Relaxed structures from a DFT study of the asymmetric 83° grain boundary (-7 -3 2)/(1 -3 2) in θ-CuAl2

They can include metastable forms and reference structures, such as a clean host or a free molecule. Learned potentials proposed many of the starting structures, and made any amorphous part.

A form of the boundary (168 Al and 84 Cu atoms), relaxed in r2SCAN:
252
Lattice="9.7691 0 0.006 -4.9035 11.8527 -0.0043 -0.5169 -2.2078 31.523" pbc="T T T"
Cu 6.121 2.957 0.006
Al 0.567 2.692 0.25
Al -1.823 4.69 0.287
Al 3.637 3.457 0.435
Al 1.26 5.453 0.461
Cu 5.488 5.18 0.745
Cu -1.856 11.1 0.734
Al 2.361 10.829 1.021
Al 4.905 0.96 1.055
Al 7.989 1.738 1.222
Al -4.322 11.588 1.181
Cu 2.439 1.463 1.492
Cu 4.882 7.4 1.515
Al -0.66 7.119 1.753
Al -3.039 9.115 1.811
Al 2.402 7.882 1.934
Al 0.015 9.891 1.992
Cu 1.833 3.702 2.218
Cu 4.253 9.608 2.258
Al 6.063 3.419 2.514
Al 3.693 5.401 2.531
Al -0.632 4.198 2.667
Al 6.776 6.165 2.72
Cu 8.547 -0.039 2.996
Cu 1.23 5.894 2.994
Al 0.582 1.721 3.172
Al -1.881 11.552 3.255
Al 3.724 2.432 3.42
Al 6.049 0.491 3.456
Cu 7.937 2.169 3.722
Cu 0.586 8.096 3.728
Al 2.333 9.879 3.93
Al 4.852 7.798 4.008
Al -1.872 8.567 4.163
Al -4.219 10.55 4.23
Cu 7.387 4.407 4.479
Cu -0.071 10.369 4.529
Al 1.805 4.113 4.736
Al -0.532 6.093 4.842
Al 4.883 4.856 4.868
Al 2.52 6.824 4.995
Cu 6.769 6.576 5.273
Al 8.467 0.315 5.498
Al 1.741 1.148 5.493
Al 6.209 2.497 5.473
Al -0.524 3.141 5.696
Al 4.471 0.579 5.84
Cu 3.643 2.804 5.861
Cu -3.689 8.743 6.022
Al 0.694 8.461 6.189
Al 3.562 9.289 6.161
Al -1.746 10.226 6.367
Cu 1.487 10.922 6.508
Cu 3.181 5.02 6.727
Cu -4.186 10.952 6.753
Al 7.243 4.667 7.006
Al 4.956 6.7 6.976
Al 0.716 5.543 7.174
Al -1.714 7.389 7.278
Cu 0.017 1.378 7.368
Cu 2.555 7.318 7.53
Al 7.201 1.313 7.742
Al 1.97 3.14 7.763
Al 4.975 3.361 7.881
Al 2.385 0.455 8.084
Cu -0.473 3.575 8.239
Cu -0.333 9.271 8.249
Cu 4.653 8.997 8.265
Al 4.949 -0.148 8.622
Al 2.158 9.7 8.686
Al 9.29 -0.392 8.916
Al -2.826 9.698 8.87
Al 3.379 5.317 9.24
Al -1.499 5.386 9.383
Al 0.868 7.269 9.364
Al 5.827 7.146 9.47
Cu 0.97 1.821 9.692
Cu 5.866 1.904 9.73
Cu -1.524 7.783 9.822
Cu 3.351 7.756 9.882
Al 3.408 2.35 10.184
Al 8.271 2.352 10.254
Al 0.94 4.265 10.261
Al 5.722 4.33 10.337
Al 7.067 -0.203 10.701
Al -0.22 9.731 10.737
Al 2.143 -0.214 10.776
Al 4.661 9.604 10.892
Cu 4.631 0.349 11.193
Cu -0.278 0.314 11.266
Cu 2.134 6.215 11.278
Cu -2.709 6.235 11.362
Al -2.746 8.744 11.805
Al 2.075 8.76 11.771
Al -0.294 6.783 11.867
Al 4.55 6.76 11.898
Al 0.986 2.271 12.238
Al 3.378 4.182 12.208
Al 5.891 2.28 12.271
Al -1.523 4.185 12.257
Cu -1.478 10.733 12.741
Cu 0.929 4.751 12.762
Cu 5.809 4.775 12.817
Cu 3.37 10.716 12.783
Al 3.351 1.36 13.221
Al 8.232 1.358 13.232
Al 0.959 -0.59 13.303
Al 5.842 -0.585 13.267
Al -0.272 8.715 13.735
Al -2.672 6.74 13.841
Al 2.195 6.731 13.787
Al 4.617 8.726 13.761
Cu -0.258 3.309 14.276
Cu 4.61 3.297 14.271
Cu 2.159 9.246 14.26
Cu -2.702 9.261 14.267
Al -0.309 5.815 14.749
Al 7.052 3.844 14.817
Al 2.178 3.862 14.802
Al 4.555 5.823 14.751
Al 0.973 1.3 15.219
Al 5.84 1.293 15.225
Al 8.335 -0.654 15.287
Al 3.464 -0.629 15.263
Cu -1.474 1.84 15.738
Cu 3.399 1.854 15.76
Cu -3.927 7.802 15.779
Cu 0.969 7.787 15.763
Al -3.967 10.295 16.236
Al -1.472 8.349 16.298
Al 3.395 8.342 16.304
Al 0.904 10.271 16.26
Al -2.684 5.797 16.706
Al 2.19 5.78 16.721
Al -0.187 3.818 16.772
Al 4.677 3.827 16.774
Cu 4.626 6.333 17.247
Cu 2.209 0.396 17.263
Cu 7.07 0.381 17.256
Cu -0.242 6.344 17.252
Al 2.173 2.91 17.736
Al 7.04 2.902 17.682
Al -0.249 0.916 17.762
Al 4.64 0.927 17.788
Al 3.409 10.231 18.22
Al -3.864 8.284 18.291
Al 1.017 8.281 18.302
Al -1.474 10.227 18.256
Cu 0.999 -1.074 18.74
Cu -1.441 4.867 18.707
Cu 5.846 -1.092 18.782
Cu 3.439 4.891 18.761
Al 0.99 5.459 19.315
Al 5.891 5.456 19.266
Al -1.523 7.362 19.252
Al 3.382 7.371 19.285
Al -0.182 2.881 19.625
Al 7.114 0.898 19.718
Al 4.662 2.858 19.656
Al 2.293 0.881 19.752
Cu 2.234 3.427 20.245
Cu 7.077 3.407 20.161
Cu -0.263 9.293 20.331
Cu 4.646 9.328 20.257
Al -0.293 0.037 20.631
Al 2.225 9.855 20.747
Al 4.589 -0.089 20.786
Al -2.699 9.844 20.822
Al -1.354 5.312 21.186
Al 3.428 5.376 21.262
Al -3.903 7.289 21.269
Al 0.96 7.292 21.339
Cu 1.017 1.886 21.641
Cu 5.893 1.859 21.701
Cu -1.498 7.738 21.793
Cu 3.399 7.82 21.831
Al -1.459 2.496 22.053
Al 5.868 4.255 22.14
Al 3.5 2.372 22.159
Al 0.989 4.325 22.283
Al -4.922 10.034 22.607
Al 7.194 -0.056 22.653
Al 2.211 -0.059 22.837
Al -0.581 9.79 22.901
Cu 4.701 0.37 23.274
Cu -0.285 0.645 23.259
Cu 4.841 6.066 23.284
Al 1.983 9.187 23.439
Al -0.607 6.281 23.642
Al 2.398 6.502 23.76
Al -2.833 8.329 23.781
Cu 1.813 2.324 23.993
Al 6.082 2.253 24.245
Cu 4.351 8.263 24.155
Al 3.652 4.099 24.349
Al -0.588 2.942 24.547
Al -2.875 4.974 24.518
Cu 8.554 -1.31 24.77
Cu 1.187 4.622 24.796
Cu 2.881 -1.28 25.015
Al 6.114 -0.584 25.156
Al 3.675 1.18 25.334
Al 0.806 0.352 25.362
Cu 8.057 0.899 25.501
Cu 0.725 6.838 25.662
Al -0.103 9.063 25.683
Al 4.892 6.501 25.827
Al 2.627 8.494 26.031
Al -4.098 9.326 26.025
Al -1.841 7.144 26.05
Cu -2.401 3.066 26.25
Al 1.848 2.817 26.528
Al 4.901 3.549 26.681
Al -0.515 4.785 26.655
Al 2.563 5.528 26.787
Cu 4.439 -0.728 26.994
Cu -3.019 5.235 27.045
Al 8.587 -0.908 27.293
Al 6.24 1.075 27.36
Al -0.484 1.843 27.515
Al 2.035 -0.238 27.594
Cu 3.782 1.546 27.795
Cu -3.569 7.473 27.801
Al 0.644 7.21 28.103
Al -1.681 9.15 28.067
Al 6.249 -1.91 28.268
Al 3.786 7.92 28.351
Cu 3.138 3.747 28.529
Cu -4.179 9.68 28.527
Al -2.408 3.477 28.803
Al 5 5.444 28.856
Al 0.675 4.24 28.992
Al -1.695 6.222 29.009
Cu 0.115 0.034 29.265
Cu 2.535 5.94 29.305
Al 4.353 -0.25 29.531
Al 1.966 1.759 29.589
Al 7.408 0.526 29.712
Al 5.028 2.523 29.77
Cu -0.513 2.242 30.008
Cu 1.929 8.179 30.031
Al 8.691 -1.947 30.342
Al -3.621 7.904 30.301
Al 2.007 -1.187 30.502
Al -0.537 8.682 30.468
Cu 6.224 -1.458 30.789
Cu -1.12 4.461 30.778
Al 3.108 4.189 31.062
Al 0.731 6.185 31.088
Al 6.192 4.952 31.237
Al 3.801 6.95 31.273
Cu -1.752 6.685 31.517
